Relaxed structures: Fm-3m Au(100) on P4/nmm BaZrN2(001)

2 cells of Au(100) on 1 of BaZrN2(001), with [010] along [100]; the film is strained by +1.2% and +1.2% in the plane and −2.2% along its normal. The learned potential PET-MAD placed the film on the substrate, for up to three pairs of terminations. DFT then relaxed up to 6 Å on each side of the interface, with the rest of the substrate held and the rest of the film rigid, and the same atoms of each slab alone.

The interface (12 Au, 6 Ba, 12 N and 6 Zr atoms), relaxed in r2SCAN+rVV10:
36
Lattice="4.1627 0 0 0 4.1627 0 0 0 50.4" pbc="T T F"
Ba 0.007 2.078 7.195
N 2.077 4.157 7.543
Zr 2.082 4.161 9.519
N 2.081 2.079 10.256
N 0.002 4.159 10.253
Zr 0 2.081 10.976
N 0 2.081 12.966
Ba 2.081 0 13.148
Ba 0 2.081 15.693
N 2.081 0 15.876
Zr 2.081 0 17.868
N 0 0 18.602
N 2.081 2.081 18.602
Zr 0 2.081 19.336
N 0 2.081 21.327
Ba 2.081 0 21.51
Ba 0 2.081 24.055
N 2.081 0 24.238
Zr 2.083 0 26.242
N 0.002 0 26.934
N 2.084 2.083 26.935
Zr 0.003 2.081 27.704
N 0.008 2.102 29.663
Ba 2.078 4.12 30.183
Au 2.128 1.988 33.145
Au 0.044 4.066 33.144
Au 0.048 1.984 35.164
Au 2.128 4.067 35.161
Au 2.131 1.984 37.156
Au 0.049 4.065 37.156
Au 0.05 1.983 39.145
Au 2.131 4.064 39.145
Au 2.127 1.977 41.168
Au 0.046 4.059 41.168
Au 0.047 1.978 43.154
Au 2.128 4.059 43.154

The slab of P4/nmm BaZrN2(001) alone (6 Ba, 12 N and 6 Zr atoms), relaxed in r2SCAN+rVV10:
24
Lattice="4.1627 0 0 0 4.1627 0 0 0 35.84" pbc="T T F"
Ba 0.007 2.078 6.514
N 2.077 4.157 6.862
Zr 2.082 4.161 8.838
N 2.081 2.079 9.575
N 0.002 4.159 9.572
Zr 0 2.081 10.295
N 0 2.081 12.285
Ba 2.081 0 12.467
Ba 0 2.081 15.012
N 2.081 0 15.195
Zr 2.081 0 17.187
N 0 0 17.921
N 2.081 2.081 17.921
Zr 0 2.081 18.655
N 0 2.081 20.646
Ba 2.081 0 20.829
Ba 0 2.081 23.374
N 2.081 0 23.557
Zr 2.081 0 25.545
N 2.081 2.082 26.276
N 0 4.162 26.276
Zr 0 2.08 27.01
N 0.003 2.091 28.983
Ba 2.075 4.143 29.241

The strained slab of Fm-3m Au(100) alone (12 Au atoms), relaxed in r2SCAN+rVV10:
12
Lattice="4.1627 0 0 0 4.1627 0 0 0 23.04" pbc="T T F"
Au 2.145 1.969 6.542
Au 0.063 4.051 6.542
Au 0.062 1.971 8.531
Au 2.143 4.052 8.531
Au 2.142 1.976 10.524
Au 0.061 4.057 10.524
Au 0.06 1.978 12.523
Au 2.141 4.059 12.523
Au 2.137 1.973 14.547
Au 0.056 4.054 14.547
Au 0.057 1.973 16.533
Au 2.138 4.054 16.533
